Relaxed structures from a DFT study of an O vacancy near the interface of amorphous HfO2 on amorphous InGa3Zn2O8

They can include metastable forms and reference structures, such as a clean host or a free molecule. Learned potentials proposed many of the starting structures, and made any amorphous part.

A periodic cell (Ga30Hf40In10O159Zn20), relaxed in HSE06:
259
Lattice="11 0 0 0 11 0 0 0 25.96" pbc="T T T"
O 6.279 8.379 0.001
Ga 0.851 4.848 0.18
O 0.628 1.343 0.393
Ga 1.795 9.353 0.563
O 4.496 5.745 0.728
O 4.298 10.984 0.663
O 0.525 8.043 0.811
O 10.253 5.836 0.94
O 3.435 8.457 0.914
Zn 4.747 1.892 0.995
In 9.737 2.429 1.103
O 7.684 9.967 1.299
Zn 7.267 0.844 1.713
O 1.811 5.505 1.668
O 7.17 5.852 1.703
Zn 7.065 7.965 1.784
In 9.757 9.816 1.833
O 0.999 10.362 1.934
Ga 1.388 1.284 2.149
O 6.202 2.612 2.143
Zn 5.691 4.579 2.093
Ga 4.49 9.773 2.099
O 3.135 2.025 2.185
Ga 0.49 6.765 2.26
O 9.016 7.795 2.333
O 0.575 3.016 2.405
O 9.332 0.853 2.478
O 8.88 3.714 2.542
Ga 8.88 5.597 2.525
In 3.442 6.774 2.458
Zn 2.608 3.84 2.716
O 5.211 8.077 2.858
O 5.754 0.041 3.017
O 1.683 7.849 3.153
O 4.21 4.928 3.375
O 3.298 10.169 3.441
O 10.568 5.785 3.54
Zn 7.545 2.846 3.62
Zn 4.028 0.996 3.71
Ga 1.468 9.655 3.723
Ga 0.147 4.064 3.892
O 10.294 9.628 3.979
O 1.154 0.734 4.09
O 8.166 6.054 4.28
In 10.076 0.785 4.511
In 9.043 7.951 4.484
Ga 6.7 10.646 4.524
O 1.871 4.317 4.558
Ga 5.443 7.875 4.708
O 7.099 8.883 4.682
O 8.006 0.972 4.929
O 3.447 6.933 4.883
O 10.221 2.957 5.029
O 6.582 3.559 5.08
Ga 3.428 5.095 5.161
O 3.641 1.954 5.268
Ga 7.206 5.182 5.535
O 1.63 9.383 5.604
O 5.886 6.422 5.711
O 5.871 0.233 6.054
In 1.966 1.054 6.058
Zn 5.025 2.9 6.135
Ga 2.805 8.111 6.131
O 4.608 8.711 6.295
O 9.741 7.871 6.444
O 10.73 0.264 6.564
Ga 7.43 1.159 6.738
Zn 0.023 9.285 6.709
Ga 10.481 3.354 6.792
O 4.039 4.537 6.824
O 7.986 5.151 7.231
O 1.041 2.503 7.303
O 10.585 5.096 7.298
Zn 5.659 7.274 7.388
Ga 5.018 10.243 7.405
O 3.17 10.928 7.449
O 9.075 2.326 7.564
O 6.303 2.376 7.56
Ga 9.153 6.566 7.598
O 2.067 7.47 7.703
O 8.208 10.822 7.845
Ga 9.873 0.646 8.191
Zn 0.953 5.921 8.242
O 7.43 7.565 8.238
In 7.695 3.63 8.674
Ga 4.194 4.715 8.736
O 0.454 9.801 8.674
Ga 7.414 9.366 8.765
O 4.548 6.69 8.871
Ga 2.255 10.348 8.921
Zn 1.749 2.65 9.005
Zn 5.391 1.729 9.141
O 3.74 2.928 9.159
O 10.219 6.877 9.194
Ga 2.852 7.403 9.447
O 5.996 4.654 9.523
O 2.386 5.483 9.584
O 3.466 9.17 9.686
O 1.939 0.786 9.986
O 9.873 1 10.021
Ga 10.728 8.682 9.99
O 7.122 2.103 10.105
O 8.944 9.3 10.063
In 6.326 6.649 10.15
O 8.861 4.175 10.44
O 6.399 8.925 10.381
O 4.769 0.656 10.564
O 1.332 7.818 10.602
O 1.128 3.169 10.748
Ga 9.557 5.88 10.671
Ga 4.83 9.865 10.793
Ga 8.268 0.967 10.984
Zn 0.445 0.429 11.105
O 8.136 6.878 11.137
In 3.303 1.999 11.188
Ga 1.85 4.827 11.386
Zn 7.281 3.512 11.59
Ga 7.954 8.842 11.62
O 3.536 4.025 11.696
O 10.975 5.332 11.691
O 0.071 9.592 11.837
O 5.119 6.703 11.858
In 10.31 3.141 12.04
O 7.663 10.708 12.172
O 8.393 2.104 12.486
Ga 4.732 5.08 12.51
Ga 1.137 8.037 12.484
O 4.646 9.44 12.511
O 0.044 1.287 12.811
O 2.116 6.322 12.81
O 2.898 0.97 12.931
O 6.218 4.127 12.977
Zn 5.763 8.025 13.234
O 1.285 3.716 13.346
O 7.654 8.274 13.318
O 10.617 7.412 13.421
Zn 10.411 10.418 13.461
Zn 3.457 10.224 13.685
O 9.714 4.201 13.802
Hf 0.26 5.52 13.868
O 2.134 8.629 14.03
Hf 7.43 0.795 14.086
Hf 1.611 1.945 14.101
O 4.299 5.263 14.354
Zn 8.952 7.509 14.522
O 5.759 2.024 14.711
Hf 3.185 6.939 14.708
O 8.943 10.682 14.713
Hf 5.708 4.013 15.047
O 4.94 7.931 14.98
O 0.539 10.761 15.056
O 8.504 2.126 15.324
O 6.142 10.617 15.286
O 1.667 5.695 15.36
O 3.077 2.473 15.495
O 7.304 5.047 15.591
O 10.077 5.943 15.608
O 3.294 10.602 15.566
O 0.464 2.149 15.766
Hf 9.116 4.096 15.795
Hf 9.965 0.841 16.101
Hf 4.625 0.993 16.122
O 7.968 7.918 16.136
Hf 1.569 9.45 16.184
Hf 6.17 8.857 16.451
O 2.724 7.693 16.596
O 0.001 8.093 16.716
O 5.404 3.928 17.037
O 10.952 4.095 17.035
Hf 0.668 6.178 17.075
Hf 1.843 2.978 17.154
O 10.114 10.372 17.494
O 5.951 1.192 17.627
O 5.492 7.169 17.558
O 8.44 4.258 17.707
Hf 9.136 8.483 17.746
Hf 6.84 5.596 17.815
O 9.536 1.818 17.877
O 3.501 1.861 17.887
O 4.945 9.69 17.943
O 7.489 9.677 17.921
O 2.142 10.084 17.915
O 2.165 4.823 18.003
Hf 3.685 8.063 18.448
O 1.059 1.775 18.563
O 8.24 6.829 18.668
Hf 5.274 2.821 18.817
Hf 10.057 3.632 18.894
O 10.749 5.746 18.904
O 1.66 7.502 18.99
Hf 6.402 10.922 19.233
Hf 10.069 0.406 19.253
Hf 2.666 0.496 19.327
O 6.079 4.737 19.43
O 10.133 8.422 19.546
O 3.829 6.423 19.667
O 6.909 2.078 19.812
Hf 1.772 5.614 19.921
O 4.62 0.924 19.992
O 3.26 9.401 20.099
O 8.361 10.794 20.12
O 0.772 10.774 20.174
O 0.723 3.891 20.319
O 8.852 4.507 20.256
O 9.872 2.067 20.45
O 4.183 3.431 20.44
Hf 9.455 6.486 20.441
Hf 0.963 8.76 20.514
O 6.138 9.746 20.946
O 2.354 1.599 21.137
Hf 4.722 5.313 21.191
Hf 7.589 3.264 21.287
O 0.403 6.781 21.263
O 8.055 7.678 21.315
Hf 0.551 2.287 21.537
O 2.646 5.587 21.746
Hf 8.105 9.619 21.81
Hf 4.364 9.044 21.876
O 10.267 9.47 21.932
Hf 4.199 2.003 22.011
O 6.62 4.905 21.982
O 5.281 7.178 22.006
O 2.273 8.43 22.148
O 6.211 2.149 22.51
O 9.121 5.703 22.462
O 4.218 10.961 22.53
O 8.683 2.812 22.928
O 4.223 3.967 22.904
Hf 7.226 6.674 22.941
O 0.457 3.465 23.132
Hf 1.62 6.76 23.077
O 0.421 0.929 23.239
O 7.185 8.704 23.478
O 8.669 10.741 23.494
Hf 10.657 10.144 23.742
Hf 9.644 4.373 23.866
O 3.155 1.707 24.026
O 0.317 8.198 23.964
O 4.266 8.922 24.019
Hf 7.088 2.208 24.412
O 3.093 6.36 24.402
O 0.297 5.786 24.506
O 5.777 5.965 24.462
Hf 3.917 10.858 24.566
O 6.073 0.309 24.686
Hf 1.257 2.178 24.675
O 8.465 6.591 24.719
Hf 4.128 4.485 24.786
O 8.007 3.946 25.029
O 1.921 10.292 24.97
Hf 7.487 9.945 25.14
O 5.403 3.006 25.404
Hf 10.181 7.355 25.395
Hf 4.62 7.453 25.364
O 10.655 3.494 25.532
O 2.313 3.825 25.463
O 9.595 9.408 25.508
Zn 7.199 5.499 25.8
O 8.2 1.313 25.894

A periodic cell (Ga60Hf80In20O319Zn40, charge +2), relaxed in HSE06:
519
Lattice="11 11 0 -11 11 0 0 0 25.96" pbc="T T T"
Ga 0.901 4.926 0.124
O 8.172 12.443 0.111
Ga 0.805 15.797 0.15
O 0.609 1.386 0.413
O 3.207 8.215 0.642
Ga -9.228 9.368 0.552
Ga 1.862 9.477 0.56
O 0.598 12.125 0.63
O 4.537 5.719 0.703
O -6.798 11.011 0.656
O 0.542 19.033 0.724
O 4.52 10.962 0.771
O 4.404 16.755 0.787
O -0.657 6.05 0.946
O -7.593 8.478 0.946
Zn 4.898 12.89 0.882
O -0.81 16.756 0.867
O 0.265 8.555 0.984
Zn -6.292 12.914 0.968
In -1.238 2.477 1.14
In -1.21 13.355 1.15
O 7.795 9.72 1.336
O -3.421 9.977 1.252
O 1.787 5.568 1.643
Zn -3.785 11.888 1.631
O 1.735 16.611 1.598
O -3.866 5.891 1.691
Zn 7.391 11.603 1.721
O -3.781 16.969 1.729
Zn -4.043 7.983 1.774
Zn 6.845 7.984 1.761
In -1.387 9.776 1.779
O -10.013 10.382 1.944
In -1.152 20.773 1.865
Zn -5.302 15.603 2.033
Ga -6.581 9.805 2.091
O 2.179 10.413 2.141
O 3.303 13.119 2.139
O -4.832 13.636 2.134
Zn 5.572 15.763 2.091
Ga -9.625 12.316 2.157
Ga 1.611 12.277 2.236
O -7.888 13.06 2.184
Zn 2.629 14.947 2.181
In 3.465 6.798 2.32
Ga 0.514 6.879 2.268
O 5.992 13.837 2.334
Ga 0.324 17.853 2.264
O 0.546 3.047 2.434
O -2.13 7.801 2.386
Ga 4.346 10.136 2.441
O 0.741 14.029 2.391
O -2.081 3.849 2.519
Ga -2.155 5.739 2.545
O -1.704 11.778 2.491
O 9.298 11.863 2.52
O -2.138 14.659 2.517
In 3.309 17.843 2.547
O -1.513 18.693 2.451
Ga -2.064 16.537 2.556
Zn 2.581 3.885 2.68
O 5.029 8.27 2.809
O -5.858 8.089 2.918
O -5.286 11.063 2.958
O 1.775 7.902 3.096
O 5.904 11.24 3.076
O 1.579 18.917 3.138
O 4.197 4.955 3.322
O 4.003 15.877 3.372
O -0.435 5.902 3.549
O -7.729 10.21 3.47
O -0.316 16.622 3.543
Zn 4.715 12.985 3.552
Zn -3.495 13.866 3.632
Zn 7.569 14.045 3.553
Zn -6.981 12.045 3.694
O -0.569 9.622 3.821
Ga -9.556 9.698 3.77
Ga 1.582 9.655 3.841
Ga 0.109 4.142 3.888
Ga 0.275 14.965 3.911
O -9.867 11.78 4.105
O 1.189 11.763 4.085
O -0.736 20.714 4.061
O 3.627 10.14 4.191
O -2.852 6.1 4.321
O -2.749 17.037 4.298
Ga -4.277 10.71 4.423
O 1.847 4.326 4.54
In -1.873 7.971 4.498
O 7.068 8.839 4.468
Ga 6.817 10.622 4.548
In -0.936 11.729 4.508
In 10.056 11.831 4.545
In -1.955 18.97 4.507
Ga -5.434 7.971 4.713
Ga 5.272 7.952 4.681
O -3.834 8.958 4.661
O 3.461 6.911 4.866
O -3.029 12.027 4.907
O 1.889 14.836 4.913
O 3.155 17.771 4.905
O -0.821 3.027 5.032
O -0.732 13.886 5.015
Ga 3.431 5.077 5.109
O 8.033 11.931 5.082
O 6.582 14.605 5.071
O -4.467 14.654 5.051
Ga 3.326 15.989 5.171
O 4.008 12.73 5.301
O -7.339 13.002 5.262
Ga -3.834 16.271 5.529
Ga -3.824 5.242 5.562
O 1.512 9.156 5.617
O 1.597 20.337 5.621
O -5.205 6.448 5.666
O 5.928 6.586 5.71
In 1.93 12.805 5.791
Ga 4.143 10.725 5.904
O -5.169 11.225 5.942
In -9.093 12.272 6.023
Ga 2.695 19.001 6.128
Ga 2.738 7.968 6.161
O -6.47 8.676 6.25
O 5.959 10.955 6.165
Zn -5.966 13.962 6.152
O 4.471 8.786 6.316
Zn 5.117 14.018 6.267
O -1.295 7.906 6.46
O -0.412 11.254 6.513
O -1.322 18.944 6.486
O -0.277 0.324 6.626
Ga -3.613 12.119 6.742
Zn -0.001 20.337 6.709
Ga -0.59 3.408 6.807
O 4.032 4.579 6.797
Zn -0.017 9.341 6.755
Ga 7.387 12.045 6.837
Ga -0.67 14.423 6.772
O 4.022 15.515 6.843
Ga -6.296 10.36 7.069
O 2.841 11.227 7.121
O -3.025 16.148 7.215
O -0.424 16.169 7.209
O 1.014 2.641 7.303
O -0.506 5.136 7.345
O -3.095 5.208 7.268
Zn -5.377 7.245 7.391
Zn 5.599 7.459 7.375
O -7.988 11.021 7.374
O 0.868 13.582 7.38
O -4.748 13.327 7.549
O -2.012 13.359 7.538
O -1.938 2.336 7.617
Ga -1.896 6.626 7.632
O 6.323 13.322 7.593
Ga -1.82 17.536 7.565
O 2.015 7.385 7.721
O 2.021 18.433 7.738
O -2.799 10.811 7.82
O 8.18 10.79 8.005
Ga -1.166 11.694 8.146
O -3.627 7.65 8.201
O 7.426 7.581 8.196
Ga 9.878 11.691 8.247
Zn 0.909 5.879 8.308
Zn 0.921 16.882 8.297
O 0.474 9.815 8.649
O -5.294 10.337 8.581
In -3.294 3.649 8.704
Ga 4.154 4.703 8.726
Ga 2.262 10.456 8.694
In -3.39 14.625 8.665
O 0.425 20.773 8.69
O 4.544 6.744 8.846
Ga -3.585 9.418 8.839
Ga 4.145 15.732 8.79
O -6.473 6.693 8.876
Ga 7.77 9.224 8.883
Ga -8.804 10.366 8.893
Zn 1.759 2.673 9.008
Zn 1.702 13.648 9.024
O -7.263 13.896 9.126
O 3.703 13.937 9.135
O -0.792 6.918 9.216
Zn -5.573 12.554 9.158
Zn 5.382 12.855 9.211
O -0.79 17.852 9.205
Ga 2.858 7.457 9.408
O 3.503 9.269 9.425
O -5.059 15.663 9.494
O 5.972 15.652 9.505
Ga 2.845 18.408 9.454
O 2.404 5.475 9.582
O -7.584 9.192 9.601
O 2.378 16.459 9.6
O 1.956 11.787 9.907
Ga -0.238 8.717 9.987
O -9.08 11.805 9.953
O -1.115 12.008 9.979
Ga -0.174 19.634 10.042
In 6.293 6.644 10.104
O -2.045 9.317 10.085
O 9.872 11.987 10.07
O -3.862 13.078 10.092
O 7.128 13.133 10.136
In -4.69 6.648 10.179
O 6.43 9.035 10.232
O 9.071 9.249 10.205
O -2.197 15.197 10.41
O -2.125 4.181 10.454
O -4.576 8.838 10.466
O 4.762 11.665 10.51
O 1.401 7.856 10.589
Ga -6.143 9.893 10.649
O 1.366 18.754 10.645
Ga -1.432 5.893 10.687
Ga 4.79 9.874 10.68
O -6.203 11.71 10.736
Ga -1.486 16.875 10.688
O 1.129 3.175 10.755
O 1.125 14.146 10.778
Zn 0.466 11.418 11.046
Ga -2.701 11.958 10.976
Ga 8.256 11.977 11.014
O -2.866 6.856 11.147
Zn -10.514 11.431 11.143
O -2.916 17.911 11.1
In -7.697 13.018 11.188
In 3.268 12.972 11.183
Ga 1.866 4.836 11.385
Ga 1.84 15.802 11.425
Ga -3.036 8.826 11.643
Zn -3.725 14.481 11.583
Zn 7.328 14.539 11.637
O 3.543 4.032 11.699
O -0.006 5.347 11.681
Ga 7.926 8.838 11.676
O 3.534 14.99 11.69
O -0.063 16.302 11.701
O 5.114 6.701 11.82
O 0.089 9.587 11.812
O -5.922 6.651 11.854
O 0.17 20.587 11.875
In -0.672 3.14 12.046
In -0.69 14.128 12.072
O -3.3 10.705 12.177
O 7.646 10.692 12.17
O -6.472 9.372 12.364
O 4.583 9.386 12.38
Ga 4.752 5.08 12.499
Ga 1.15 8.034 12.474
O -2.587 13.103 12.477
O 8.388 13.094 12.515
Ga 4.723 16.037 12.527
Ga 1.157 19.012 12.532
O 0.019 1.284 12.827
O 2.119 6.321 12.81
O 0.056 12.255 12.769
O 2.101 17.28 12.834
O 2.897 11.937 12.916
O -8.16 11.962 12.912
O -4.755 15.144 12.97
O 6.224 15.112 12.994
Zn 5.714 8.018 13.197
Zn -5.301 8.054 13.161
O 1.271 3.718 13.342
O 7.61 8.245 13.347
O -3.395 8.26 13.327
O -0.392 7.416 13.398
Zn -0.589 10.42 13.436
O 1.269 14.681 13.358
O -0.401 18.387 13.419
Zn -0.571 21.405 13.472
Zn -7.528 10.224 13.61
Zn 3.475 10.189 13.644
O -1.301 4.21 13.787
O -1.292 15.182 13.838
Hf 0.254 5.525 13.86
Hf 0.252 16.494 13.894
O 2.133 8.62 14.024
Hf 1.599 1.946 14.102
Hf -3.564 11.782 14.083
Hf 7.432 11.798 14.097
Hf 1.601 12.891 14.108
O 2.135 19.589 14.069
O 4.322 5.266 14.344
O 4.289 16.217 14.368
Zn -2.074 7.488 14.493
Zn -2.051 18.48 14.534
Hf 3.181 6.923 14.7
O -2.044 10.669 14.709
O 8.945 10.671 14.706
O -5.242 13.028 14.696
O 5.755 13.005 14.724
Hf 3.194 17.901 14.726
O -6.064 7.919 14.946
O 4.928 7.941 14.951
O 0.561 10.784 15.033
Hf -5.265 15.016 15.04
O -10.463 10.752 15.073
Hf 5.719 14.993 15.058
O -4.862 10.612 15.252
O 6.146 10.598 15.264
O -2.502 13.107 15.34
O 8.501 13.118 15.332
O 1.666 5.682 15.352
O 1.665 16.661 15.382
O -7.693 10.588 15.506
O 3.301 10.569 15.53
O 3.066 13.421 15.491
O -7.936 13.464 15.487
O -3.688 5.036 15.594
O -0.921 5.936 15.6
O -3.669 16.032 15.62
O -0.914 16.921 15.638
O 0.448 2.149 15.767
Hf -1.876 4.087 15.795
O 0.442 13.158 15.763
Hf -1.861 15.064 15.836
O -3.041 7.884 16.12
Hf -1.033 11.827 16.105
Hf 9.962 11.826 16.104
Hf -6.391 11.991 16.088
Hf 4.625 11.953 16.125
O -3.019 18.883 16.146
Hf -9.405 9.43 16.152
Hf 1.573 9.448 16.164
Hf -4.833 8.84 16.408
Hf 6.182 8.84 16.422
O 2.725 7.686 16.585
O 2.732 18.66 16.604
O 0.005 8.087 16.689
O 0.012 19.089 16.721
O -0.048 4.097 17.037
O -5.6 14.934 17.025
O 5.407 14.937 17.042
Hf 0.669 6.176 17.061
Hf 1.851 13.964 17.149
O -0.037 15.075 17.07
Hf 0.679 17.172 17.093
Hf 1.837 2.969 17.15
O -5.509 7.17 17.54
O 5.502 7.17 17.545
O -0.864 10.357 17.487
O 10.092 10.368 17.51
O -5.063 12.195 17.598
O 5.983 12.199 17.61
O -2.555 4.264 17.71
Hf -1.864 8.477 17.707
Hf -4.158 5.602 17.8
O -2.547 15.236 17.752
Hf -4.141 16.587 17.811
Hf -1.855 19.467 17.753
O -1.46 1.83 17.873
O -6.051 9.685 17.917
O -3.507 9.682 17.863
O 4.941 9.708 17.878
O 7.488 9.652 17.904
O -8.824 10.071 17.884
O 2.138 10.076 17.907
O -7.512 12.848 17.871
O -1.454 12.791 17.897
O 3.524 12.84 17.877
O 2.167 4.812 17.995
O 2.182 15.798 18.014
Hf -7.315 8.058 18.443
Hf 3.705 8.061 18.421
O 1.047 1.764 18.566
O 1.093 12.774 18.573
O -2.754 6.836 18.655
O -2.749 17.807 18.689
Hf -5.736 13.823 18.794
Hf 5.294 13.816 18.804
Hf -0.944 3.645 18.892
O -0.244 5.753 18.903
Hf -0.918 14.593 18.927
O -0.235 16.706 18.929
O 1.671 7.498 18.969
O 1.655 18.473 18.986
Hf -4.634 10.903 19.166
Hf 6.424 10.915 19.198
Hf 10.088 11.429 19.244
Hf -0.957 11.364 19.268
Hf -8.344 11.48 19.311
Hf 2.689 11.483 19.313
O -4.914 15.726 19.426
O 6.077 15.746 19.421
O -0.867 8.431 19.515
O 3.837 6.418 19.64
O -0.866 19.372 19.554
O 3.837 17.423 19.66
O -4.108 13.079 19.796
O 6.927 13.085 19.82
Hf 1.777 5.607 19.901
Hf 1.782 16.58 19.916
O -6.395 11.921 19.981
O 4.65 11.911 19.977
O -7.758 9.387 20.096
O 3.292 9.403 20.071
O -10.22 10.743 20.141
O -2.697 10.773 20.084
O 8.378 10.789 20.098
O 0.766 10.767 20.196
O 0.724 3.896 20.325
O -2.14 4.524 20.265
O -2.103 15.474 20.324
Hf -1.555 6.508 20.428
O -6.836 14.426 20.411
O 4.187 14.409 20.422
O 0.751 14.845 20.361
O -1.134 2.081 20.463
Hf 0.979 8.75 20.459
O -1.088 13.015 20.466
Hf -1.535 17.453 20.456
Hf 0.954 19.739 20.509
O -4.936 9.702 20.871
O 6.158 9.707 20.871
O -8.666 12.583 21.14
Hf 4.724 5.309 21.165
O 2.408 12.517 21.17
Hf 4.739 16.297 21.155
O 0.397 6.809 21.26
O -3.016 7.637 21.294
Hf -3.439 14.245 21.28
Hf 7.632 14.245 21.292
O 0.4 17.735 21.274
O -2.902 18.644 21.355
Hf 0.614 13.22 21.544
Hf 0.549 2.304 21.551
O 2.642 5.606 21.723
Hf -3.032 9.59 21.742
O 2.662 16.559 21.733
Hf 4.403 9.054 21.85
Hf 8.123 9.601 21.769
Hf -6.673 9.007 21.879
O -0.868 9.415 21.89
O -0.7 20.468 21.909
O -4.369 4.883 21.977
O -5.751 7.139 22.025
O 5.262 7.166 22.005
Hf -6.806 12.986 21.974
Hf 4.257 12.988 21.992
O -4.38 15.905 21.966
O 2.276 8.457 22.101
O 2.271 19.386 22.137
O -1.881 5.729 22.475
O -6.79 10.935 22.527
O -4.798 13.144 22.513
O 6.265 13.146 22.541
O 4.348 10.971 22.55
O -1.886 16.669 22.619
O -2.255 2.8 22.946
Hf -3.809 6.647 22.94
O -2.308 13.726 22.899
O -6.783 14.939 22.863
O 4.241 14.947 22.878
Hf 1.634 6.807 23.036
Hf -3.791 17.66 22.968
O 0.487 3.497 23.149
Hf 1.611 17.71 23.052
O 0.588 14.32 23.179
O 0.397 0.96 23.257
O 0.4 11.842 23.315
O -3.957 8.682 23.424
O 7.031 8.748 23.36
O -2.514 10.762 23.399
O 8.685 10.678 23.484
Hf -0.554 10.143 23.646
Hf -0.299 21.125 23.732
Hf -1.25 15.192 23.812
Hf -1.316 4.407 23.85
O 0.317 19.145 23.914
O -6.816 8.893 24.044
O 4.189 8.948 23.983
O -7.867 12.706 24.027
O 0.416 8.348 24.059
O 3.284 12.731 24.052
O 3.1 6.29 24.316
Hf -3.899 13.218 24.408
Hf 7.187 13.2 24.414
O 3.063 17.255 24.408
O -5.257 5.925 24.502
O 0.297 5.876 24.485
O 5.791 5.923 24.45
O 0.279 16.705 24.48
Hf -7.126 10.853 24.552
Hf 4.117 10.878 24.589
Hf 1.255 2.205 24.685
Hf 4.16 4.465 24.74
O -2.523 6.686 24.732
O -4.987 11.335 24.713
O 6.227 11.271 24.743
Hf 4.102 15.406 24.748
Hf 1.363 12.893 24.809
O -2.688 17.973 24.806
O -9.148 10.299 24.946
O -2.962 3.996 24.989
O -2.938 15.011 24.969
Hf 7.535 9.74 25.076
Hf -3.647 9.887 25.077
O 2.122 10.648 25.132
Hf 4.548 7.447 25.279
Hf -0.81 18.319 25.349
Hf -6.465 7.401 25.375
Hf -0.817 7.452 25.391
O -1.593 9.406 25.37
O -5.57 14.005 25.396
O 5.494 14.016 25.381
O 2.335 3.84 25.468
O -0.264 14.31 25.532
O -1.347 20.432 25.488
O -0.33 3.59 25.569
O 2.338 14.694 25.616
Zn -3.784 5.522 25.786
Zn -3.715 16.569 25.794
O 6.166 8.409 25.91
O -2.789 12.361 25.895
O -4.807 8.343 25.951
